Relaxed structures: Fd-3m TiW(100) [bcc (100)] on F-43m BAs(110)

5 cells of TiW(100) on 6 of BAs(110), with [031] along [001]; the film is strained by +1.1% and −4.6% in the plane and +2.4% along its normal. The learned potential PET-MAD placed the film on the substrate, for up to three pairs of terminations. DFT then relaxed up to 6 Å on each side of the interface, with the rest of the substrate held and the rest of the film rigid, and the same atoms of each slab alone.

The interface (84 As, 84 B, 40 Ti and 40 W atoms), relaxed in r2SCAN+rVV10:
248
Lattice="0 9.5609 0 -10.1409 0 0 0 0 50.4" pbc="T T F"
As -6.764 1.116 7.488
As -3.384 1.116 7.488
As -0.003 1.116 7.488
As -6.764 5.897 7.488
As -3.384 5.897 7.488
As -0.003 5.897 7.488
B -8.454 2.119 8.015
B -5.073 2.119 8.015
B -1.693 2.119 8.015
B -8.454 6.899 8.015
B -5.073 6.899 8.015
B -1.693 6.899 8.015
As -8.451 3.611 9.329
As -5.071 3.611 9.329
As -1.69 3.611 9.329
B -6.762 4.776 9.314
B -3.381 4.776 9.314
B -0.001 4.776 9.314
As -8.451 8.392 9.329
As -5.071 8.392 9.329
As -1.69 8.392 9.329
B -6.762 9.556 9.314
B -3.381 9.556 9.314
B -0.001 9.556 9.314
As -10.138 1.188 11.015
As -6.758 1.188 11.015
As -3.378 1.188 11.015
B -8.448 2.383 11.032
B -5.068 2.383 11.032
B -1.688 2.383 11.032
As -10.138 5.969 11.015
As -6.758 5.969 11.015
As -3.378 5.969 11.015
B -8.448 7.164 11.032
B -5.068 7.164 11.032
B -1.688 7.164 11.032
B -6.761 0 12.707
B -3.38 0 12.707
B 0 0 12.707
As -8.451 3.585 12.707
As -5.07 3.585 12.707
As -1.69 3.585 12.707
B -6.761 4.78 12.707
B -3.38 4.78 12.707
B 0 4.78 12.707
As -8.451 8.366 12.707
As -5.07 8.366 12.707
As -1.69 8.366 12.707
As -6.761 1.195 14.398
As -3.38 1.195 14.398
As 0 1.195 14.398
B -8.451 2.39 14.398
B -5.07 2.39 14.398
B -1.69 2.39 14.398
As -6.761 5.976 14.398
As -3.38 5.976 14.398
As 0 5.976 14.398
B -8.451 7.171 14.398
B -5.07 7.171 14.398
B -1.69 7.171 14.398
B -6.761 0 16.088
B -3.38 0 16.088
B 0 0 16.088
As -8.451 3.585 16.088
As -5.07 3.585 16.088
As -1.69 3.585 16.088
B -6.761 4.78 16.088
B -3.38 4.78 16.088
B 0 4.78 16.088
As -8.451 8.366 16.088
As -5.07 8.366 16.088
As -1.69 8.366 16.088
As -6.761 1.195 17.778
As -3.38 1.195 17.778
As 0 1.195 17.778
B -8.451 2.39 17.778
B -5.07 2.39 17.778
B -1.69 2.39 17.778
As -6.761 5.976 17.778
As -3.38 5.976 17.778
As 0 5.976 17.778
B -8.451 7.171 17.778
B -5.07 7.171 17.778
B -1.69 7.171 17.778
B -6.761 0 19.468
B -3.38 0 19.468
B 0 0 19.468
As -8.451 3.585 19.468
As -5.07 3.585 19.468
As -1.69 3.585 19.468
B -6.761 4.78 19.468
B -3.38 4.78 19.468
B 0 4.78 19.468
As -8.451 8.366 19.468
As -5.07 8.366 19.468
As -1.69 8.366 19.468
As -6.761 1.195 21.158
As -3.38 1.195 21.158
As 0 1.195 21.158
B -8.451 2.39 21.158
B -5.07 2.39 21.158
B -1.69 2.39 21.158
As -6.761 5.976 21.158
As -3.38 5.976 21.158
As 0 5.976 21.158
B -8.451 7.171 21.158
B -5.07 7.171 21.158
B -1.69 7.171 21.158
B -6.761 0 22.848
B -3.38 0 22.848
B 0 0 22.848
As -8.451 3.585 22.848
As -5.07 3.585 22.848
As -1.69 3.585 22.848
B -6.761 4.78 22.848
B -3.38 4.78 22.848
B 0 4.78 22.848
As -8.451 8.366 22.848
As -5.07 8.366 22.848
As -1.69 8.366 22.848
As -6.761 1.195 24.539
As -3.38 1.195 24.539
As 0 1.195 24.539
B -8.451 2.39 24.539
B -5.07 2.39 24.539
B -1.69 2.39 24.539
As -6.761 5.976 24.539
As -3.38 5.976 24.539
As 0 5.976 24.539
B -8.451 7.171 24.539
B -5.07 7.171 24.539
B -1.69 7.171 24.539
As -8.463 3.612 26.206
As -5.064 3.601 26.199
As -1.681 3.598 26.247
B -6.76 4.786 26.222
B -3.378 4.783 26.239
As -1.684 8.339 26.229
As -8.445 8.355 26.243
As -5.062 8.353 26.218
B -6.758 9.543 26.208
B -3.377 9.532 26.205
B -10.134 9.552 26.229
B -10.137 4.81 26.251
B -5.064 2.371 27.82
As -10.131 1.196 27.924
As -6.778 1.229 27.858
As -3.391 1.159 27.882
B -8.453 2.432 27.872
B -1.697 2.351 27.898
As -6.718 5.972 27.93
B -8.454 7.139 27.925
B -1.684 7.106 27.888
B -5.055 7.158 27.905
As -10.126 5.915 28.03
As -3.367 5.925 27.978
As -1.751 8.318 29.546
As -5.146 8.423 29.547
B -6.762 0.216 29.59
As -4.968 3.436 29.599
As -8.165 3.531 29.611
B -0.117 9.532 29.565
B -3.377 0.125 29.665
B -3.398 4.732 29.711
B -6.594 4.861 29.685
As -8.534 8.307 29.733
As -1.896 3.104 29.802
B -10.095 5.449 31.03
Ti -7.879 6.12 31.278
Ti -6.404 2.277 31.368
Ti -9.623 0.707 31.509
W -5.056 5.272 31.549
Ti -3.626 8.325 31.481
W -2.988 1.471 31.639
Ti -2.037 4.749 31.568
W -0.767 7.274 31.715
W -6.87 9.119 31.654
W -9.272 3.478 31.796
Ti -4.061 3.45 33.102
W -4.942 0.586 33.185
W -7.034 4.36 33.215
Ti -5.903 7.194 33.172
Ti -1.812 9.224 33.21
Ti -8.024 1.514 33.309
W -1.009 2.479 33.272
Ti -10.021 5.383 33.343
W -2.938 6.378 33.299
W -8.94 8.203 33.257
Ti -2.97 1.556 34.776
W -5.983 2.488 34.814
Ti -9.06 3.427 34.849
W -1.979 4.421 34.845
Ti -4.995 5.337 34.814
W -7.959 6.3 34.836
W -3.932 8.235 34.813
Ti -6.939 9.143 34.786
W -10.028 0.567 34.859
Ti -0.873 7.288 34.852
Ti -4.955 0.574 36.446
W -7.998 1.523 36.478
Ti -0.934 2.495 36.461
W -3.963 3.449 36.476
Ti -6.999 4.393 36.456
W -10.034 5.355 36.494
Ti -2.941 6.318 36.463
W -5.965 7.267 36.466
Ti -8.99 8.22 36.459
W -1.914 9.195 36.475
Ti -10.03 0.578 38.079
W -2.93 1.536 38.073
Ti -5.974 2.491 38.079
W -9.014 3.448 38.073
Ti -1.918 4.403 38.079
W -4.958 5.36 38.073
Ti -8.002 6.315 38.079
W -0.902 7.272 38.073
Ti -3.946 8.227 38.079
W -6.986 9.184 38.073
W -4.958 0.578 39.68
Ti -8 1.536 39.712
W -0.902 2.491 39.68
Ti -3.944 3.448 39.712
W -6.986 4.403 39.68
Ti -10.028 5.36 39.712
W -2.93 6.315 39.68
Ti -5.972 7.272 39.712
W -9.014 8.227 39.68
Ti -1.916 9.184 39.712
W -10.028 0.578 41.311
Ti -2.929 1.532 41.32
W -5.971 2.49 41.311
Ti -9.013 3.444 41.32
W -1.915 4.402 41.311
Ti -4.957 5.357 41.32
W -7.999 6.314 41.311
Ti -0.9 7.269 41.32
W -3.943 8.226 41.311
Ti -6.985 9.181 41.32
W -7.992 1.536 42.703
W -3.935 3.448 42.703
W -10.02 5.36 42.703
W -5.963 7.272 42.703
W -1.907 9.184 42.703
Ti -4.96 0.577 42.961
Ti -0.904 2.489 42.961
Ti -6.988 4.401 42.961
Ti -2.932 6.314 42.961
Ti -9.016 8.226 42.961

The strained slab of Fd-3m TiW(100) [bcc (100)] alone (40 Ti and 40 W atoms), relaxed in r2SCAN+rVV10:
80
Lattice="0 9.5609 0 -10.1409 0 0 0 0 25.6" pbc="T T F"
Ti -10.027 0.554 7.157
Ti -5.96 2.471 7.157
Ti -1.915 4.377 7.157
Ti -7.992 6.294 7.157
Ti -3.936 8.205 7.158
W -2.906 1.523 7.391
W -8.992 3.435 7.391
W -4.937 5.346 7.391
W -0.878 7.261 7.391
W -6.965 9.17 7.391
Ti -7.987 1.517 8.741
Ti -3.93 3.429 8.745
Ti -10.015 5.341 8.741
Ti -5.958 7.253 8.743
Ti -1.902 9.166 8.744
W -4.944 0.562 8.763
W -0.888 2.474 8.764
W -6.973 4.386 8.763
W -2.916 6.298 8.763
W -9.001 8.211 8.763
W -10.015 0.562 10.364
Ti -2.917 1.517 10.352
W -5.959 2.474 10.363
Ti -9.002 3.429 10.351
W -1.903 4.386 10.363
Ti -4.945 5.342 10.352
W -7.987 6.298 10.363
Ti -0.889 7.253 10.352
W -3.931 8.21 10.363
Ti -6.973 9.166 10.351
Ti -4.946 0.561 12.003
W -7.987 1.518 12.018
Ti -0.89 2.474 12.003
W -3.931 3.43 12.019
Ti -6.974 4.386 12.003
W -10.016 5.342 12.018
Ti -2.918 6.298 12.003
W -5.959 7.255 12.019
Ti -9.002 8.21 12.003
W -1.903 9.166 12.019
Ti -10.016 0.561 13.608
W -2.916 1.518 13.602
Ti -5.96 2.473 13.608
W -9.001 3.431 13.602
Ti -1.904 4.386 13.608
W -4.944 5.343 13.602
Ti -7.988 6.298 13.608
W -0.888 7.255 13.602
Ti -3.932 8.21 13.608
W -6.972 9.167 13.602
W -4.944 0.561 15.209
Ti -7.986 1.518 15.241
W -0.888 2.473 15.209
Ti -3.93 3.43 15.241
W -6.972 4.385 15.209
Ti -10.014 5.343 15.241
W -2.916 6.298 15.209
Ti -5.958 7.255 15.241
W -9.001 8.21 15.209
Ti -1.902 9.167 15.241
W -10.014 0.56 16.84
Ti -2.914 1.515 16.849
W -5.957 2.473 16.84
Ti -8.999 3.427 16.849
W -1.901 4.385 16.84
Ti -4.943 5.339 16.849
W -7.985 6.297 16.84
Ti -0.886 7.252 16.849
W -3.929 8.209 16.84
Ti -6.971 9.164 16.849
W -7.978 1.518 18.233
W -3.921 3.43 18.233
W -10.006 5.343 18.233
W -5.949 7.255 18.233
W -1.893 9.167 18.233
Ti -4.946 0.56 18.491
Ti -0.89 2.472 18.491
Ti -6.974 4.384 18.491
Ti -2.918 6.296 18.491
Ti -9.002 8.209 18.491
